AgCdGaSe3 (Cm)

AgCdGaSe3 was modelled from AgCdInSe3 (Cm; itself a constructed crystal) by replacing In by Ga.

We optimised the atoms and lattice with plane-wave r2SCAN in our DFT code, keeping the symmetry. We then ran the hybrid HSE06 (VASP) on the result. For comparison we relaxed it with PBEsol (our DFT code) and the machine-learned potential PET-OMat-S.

Computing times, on virtual CPUs of a shared AMD EPYC server
Method | k-points | One run
r2SCAN (our DFT code) | 7×5×7 | 1.8 min on 1 CPU
PBEsol (our DFT code) | 7×5×7 | 87 s on 1 CPU
r2SCAN+D3(BJ)-ATM (our DFT code) | 7×5×7 | 80 s on 1 CPU
TASK (VASP) | 7×5×7 | not given
HSE12 (VASP) | 4×3×4 | not given
HSE06 (VASP) | 4×3×4 | not given
PET-OMat-S | n/a | under 1 s on 1 CPU
One run is the wall time to compute the 6-atom cell from scratch, at fixed geometry with those k-points, plus any analysis of its bands, orbitals and charges, which differs between methods.

Property | Method and value
Band gap (eV) | r2SCAN gives 0.27, HSE06 gives 0.84, PBEsol gives 0.00
Formation energy (eV/atom) | r2SCAN gives −0.591, PBEsol gives −0.443, PET-OMat-S gives −0.489
Volume per atom (Å³) | r2SCAN gives 26.25, PBEsol gives 25.62, PET-OMat-S gives 27.23
Bulk modulus (GPa) | PBEsol gives 56, PET-OMat-S gives 47
Shear modulus (GPa) | PBEsol gives 16, PET-OMat-S gives 16
Debye temperature from elasticity (K) | PBEsol gives 193, PET-OMat-S gives 191
Highest TO phonon at Γ (cm⁻¹) | r2SCAN gives 265, PBEsol gives 260, PET-OMat-S gives 246

The r2SCAN gap is so narrow that the bands may be crossed or inverted. The hybrid HSE12 in the program VASP disagrees on the band gap, giving 1.15 eV.

At 0 K, r2SCAN finds no imaginary vibration at the zone centre.

The crystal is monoclinic (Cm). Its primitive cell in POSCAR format:
AgCdGaSe3
1.0
0 4.1118 0
-2.6264 0 5.5258
6.9739 -2.0559 -0.0886
Se Ag Cd Ga
3 1 1 1
Direct
0.8346 0.1254 0.6691
0.4946 0.735 0.9892
0.1765 0.4132 0.353
0.9948 0.0043 0.9896
0.6701 0.6769 0.3402
0.3379 0.3633 0.6758

Cd has 4 Se at 2.62 to 2.69 Å; Ga has 4 Se at 2.36 to 2.51 Å; Ag has 4 Se at 2.63 to 2.66 Å.